Relaxed structures: BaBF5

Biaxial strain was applied to BaBF5 in the (001) plane. Positive strain is tensile. Indices refer to the conventional cell of the ordered crystal (Pmn21). The atoms and the rest of the lattice relaxed, so that the only stress is the imposed one.

BaBF5 (Pmn21), relaxed in PBEsol (GPAW):
{"group": "Pmn2_1", "cell": {"a": 4.965, "b": 8.505, "c": 4.478}, "sites": [["B", "2a", 0, 0.6403, 0.095], ["Ba", "2a", 0, 0.1602, 0.9991], ["F", "2a", 0, 0.4858, 0.0005], ["F", "2a", 0, 0.6539, 0.407], ["F", "2a", 0, 0.9835, 0.4968], ["F", "4b", 0.2306, 0.7215, 0.9875]]}

BaBF5 (Pmn21), +0.5% biaxial strain in the (001) plane, relaxed in HSE06 (VASP):
{"group": "Pmn2_1", "cell": {"a": 5.032, "b": 8.634, "c": 4.5}, "sites": [["B", "2a", 0, 0.6402, 0.0936], ["Ba", "2a", 0, 0.1613, 0.0017], ["F", "2a", 0, 0.488, 0.0033], ["F", "2a", 0, 0.655, 0.4027], ["F", "2a", 0, 0.9861, 0.4987], ["F", "4b", 0.2269, 0.7194, 0.9866]]}

BaBF5 (Pmn21), +0.5% biaxial strain in the (001) plane, relaxed in PBEsol (GPAW):
{"group": "Pmn2_1", "cell": {"a": 4.99, "b": 8.546, "c": 4.462}, "sites": [["B", "2a", 0, 0.6404, 0.0951], ["Ba", "2a", 0, 0.1606, 0.9986], ["F", "2a", 0, 0.4864, 0.0011], ["F", "2a", 0, 0.6544, 0.4082], ["F", "2a", 0, 0.984, 0.4962], ["F", "4b", 0.2297, 0.7211, 0.9871]]}

BaBF5 (Pmn21), +0.5% biaxial strain in the (001) plane, relaxed in r2SCAN (VASP):
{"group": "Pmn2_1", "cell": {"a": 5.01, "b": 8.514, "c": 4.451}, "sites": [["B", "2a", 0, 0.6386, 0.095], ["Ba", "2a", 0, 0.1608, 0.9997], ["F", "2a", 0, 0.4847, 0.9974], ["F", "2a", 0, 0.6507, 0.4087], ["F", "2a", 0, 0.9822, 0.4967], ["F", "4b", 0.2285, 0.7201, 0.9879]]}

BaBF5 (Pmn21), +1% biaxial strain in the (001) plane, relaxed in HSE06 (VASP):
{"group": "Pmn2_1", "cell": {"a": 5.057, "b": 8.677, "c": 4.485}, "sites": [["B", "2a", 0, 0.6405, 0.0936], ["Ba", "2a", 0, 0.1616, 0.0016], ["F", "2a", 0, 0.4889, 0.0038], ["F", "2a", 0, 0.6558, 0.4037], ["F", "2a", 0, 0.9871, 0.4985], ["F", "4b", 0.226, 0.7192, 0.9861]]}

BaBF5 (Pmn21), +1% biaxial strain in the (001) plane, relaxed in PBEsol (GPAW):
{"group": "Pmn2_1", "cell": {"a": 5.015, "b": 8.589, "c": 4.445}, "sites": [["B", "2a", 0, 0.6404, 0.0953], ["Ba", "2a", 0, 0.1609, 0.9982], ["F", "2a", 0, 0.4872, 0.0015], ["F", "2a", 0, 0.6549, 0.4093], ["F", "2a", 0, 0.9845, 0.4957], ["F", "4b", 0.2289, 0.7207, 0.9867]]}

BaBF5 (Pmn21), +1% biaxial strain in the (001) plane, relaxed in r2SCAN (VASP):
{"group": "Pmn2_1", "cell": {"a": 5.035, "b": 8.556, "c": 4.435}, "sites": [["B", "2a", 0, 0.6385, 0.0951], ["Ba", "2a", 0, 0.1612, 0.9992], ["F", "2a", 0, 0.4852, 0.9983], ["F", "2a", 0, 0.6512, 0.4098], ["F", "2a", 0, 0.9828, 0.4962], ["F", "4b", 0.2276, 0.7195, 0.9873]]}

BaBF5 (Pmn21), +1.5% biaxial strain in the (001) plane, relaxed in HSE06 (VASP):
{"group": "Pmn2_1", "cell": {"a": 5.082, "b": 8.72, "c": 4.47}, "sites": [["B", "2a", 0, 0.6407, 0.0937], ["Ba", "2a", 0, 0.1619, 0.0012], ["F", "2a", 0, 0.4897, 0.0046], ["F", "2a", 0, 0.6567, 0.4046], ["F", "2a", 0, 0.9882, 0.4981], ["F", "4b", 0.2251, 0.7189, 0.9855]]}

BaBF5 (Pmn21), +1.5% biaxial strain in the (001) plane, relaxed in PBEsol (GPAW):
{"group": "Pmn2_1", "cell": {"a": 5.04, "b": 8.631, "c": 4.43}, "sites": [["B", "2a", 0, 0.6405, 0.0954], ["Ba", "2a", 0, 0.1613, 0.9976], ["F", "2a", 0, 0.4878, 0.0025], ["F", "2a", 0, 0.6556, 0.4104], ["F", "2a", 0, 0.9853, 0.4951], ["F", "4b", 0.2281, 0.7202, 0.9861]]}

BaBF5 (Pmn21), +1.5% biaxial strain in the (001) plane, relaxed in r2SCAN (VASP):
{"group": "Pmn2_1", "cell": {"a": 5.059, "b": 8.598, "c": 4.419}, "sites": [["B", "2a", 0, 0.6385, 0.0952], ["Ba", "2a", 0, 0.1617, 0.9988], ["F", "2a", 0, 0.4858, 0.9988], ["F", "2a", 0, 0.6517, 0.4109], ["F", "2a", 0, 0.9835, 0.4958], ["F", "4b", 0.2268, 0.7191, 0.9869]]}

BaBF5 (Pmn21), +1.5% biaxial strain in the (001) plane, other dimensions held, relaxed in HSE06 (VASP):
{"group": "Pmn2_1", "cell": {"a": 5.082, "b": 8.72, "c": 4.518}, "sites": [["B", "2a", 0, 0.6414, 0.0932], ["Ba", "2a", 0, 0.1617, 0.0024], ["F", "2a", 0, 0.4901, 0.0065], ["F", "2a", 0, 0.658, 0.401], ["F", "2a", 0, 0.9888, 0.4992], ["F", "4b", 0.2252, 0.7192, 0.9855]]}

BaBF5 (Pmn21), +1.5% biaxial strain in the (001) plane, other dimensions held, relaxed in PBEsol (GPAW):
{"group": "Pmn2_1", "cell": {"a": 5.04, "b": 8.631, "c": 4.479}, "sites": [["B", "2a", 0, 0.641, 0.0949], ["Ba", "2a", 0, 0.1612, 0.9988], ["F", "2a", 0, 0.488, 0.0042], ["F", "2a", 0, 0.6566, 0.4067], ["F", "2a", 0, 0.9861, 0.4962], ["F", "4b", 0.2281, 0.7205, 0.9863]]}

BaBF5 (Pmn21), +1.5% biaxial strain in the (001) plane, other dimensions held, relaxed in r2SCAN (VASP):
{"group": "Pmn2_1", "cell": {"a": 5.059, "b": 8.598, "c": 4.467}, "sites": [["B", "2a", 0, 0.6393, 0.0947], ["Ba", "2a", 0, 0.1615, 0], ["F", "2a", 0, 0.4863, 0.0002], ["F", "2a", 0, 0.6528, 0.4073], ["F", "2a", 0, 0.9843, 0.4969], ["F", "4b", 0.2268, 0.7196, 0.9871]]}
